Ba3PCl3 (Pm-3m)

This crystal was derived from Sr3PCl3 (Pm-3m; itself a constructed crystal) by replacing Sr by Ba.

How was it computed?
VASP relaxed the cell in r2SCAN, with PBE PAW potentials (P, Cl, Ba_sv_GW), a 520 eV cutoff, Gaussian smearing of 0.02 eV. That geometry also served for the hybrid HSE06 (Quantum ESPRESSO).

Computing times, on virtual CPUs of a shared Intel Xeon server
Method | k-points | One run
r2SCAN (VASP) | 4×4×4 | not given
GLLB-SC (GPAW) | 4×4×4 | 1.7 min on 2 CPUs
HSE06 (Quantum ESPRESSO) | 2×2×2 | not given
SCAN0 (VASP) | 2×2×2 | not given
One run is the wall time to compute the 7-atom cell from scratch, at fixed geometry with those k-points, plus any analysis of its bands, orbitals and charges, which differs between methods.

The formation energy's elemental references include orthorhombic P. For the thermal conductivity, force constants were fitted to randomly displaced supercells, with k-meshes of their own, for the phonons' Boltzmann equation with three-phonon, four-phonon and isotope scattering. The crystal is perfect, ordered and at its 0 K volume, and conduction and scattering by electrons are left out. With r2SCAN or PBEsol, half of about 90 measured crystals came within a fifth and nine in ten within a factor of 2, not counting the softest and most anharmonic, for which no value is given. Heat that tunnels between modes is added, by Wigner's formula. Where no program gave Born charges under r2SCAN, PBEsol's were used, which in eleven tests changed a value by up to 4%. A learned potential lacks long-range dipole forces, and is typically 10 to 25% from DFT.

Where are the atoms?
The crystal is cubic (Pm-3m). Its primitive cell in JSON:
{"lattice_angstrom": [[6.3931, 0.0, 0.0], [0.0, 6.3931, 0.0], [0.0, 0.0, 6.3931]], "species": ["P", "Cl", "Cl", "Cl", "Ba", "Ba", "Ba"], "fractional": [[0.5, 0.5, 0.5], [0.5, 0.0, 0.0], [0.0, 0.5, 0.0], [0.0, 0.0, 0.5], [0.0, 0.5, 0.5], [0.5, 0.0, 0.5], [0.5, 0.5, 0.0]]}

What is known of its stability?
At 0 K, r2SCAN finds no imaginary vibration at the zone centre.

What does the calculation predict?
Method | Band gap (eV) | Formation energy (eV/atom) | Volume per atom (Å³) | Mean lattice thermal conductivity at 300 K (W/(m K))
r2SCAN | 1.24 | −2.336 | 37.33 | 2.48
HSE06 | 1.52 | n/a | n/a | n/a

In r2SCAN the gap is direct; the valence edge is mainly P p; the conduction edge is mainly Ba d. SCAN0 typically makes a semiconductor's gap 0.7 eV too wide. The hybrid SCAN0 in the program VASP disagrees on the band gap, giving 2.53 eV. GLLB-SC in the program GPAW disagrees on the band gap, giving 2.46 eV.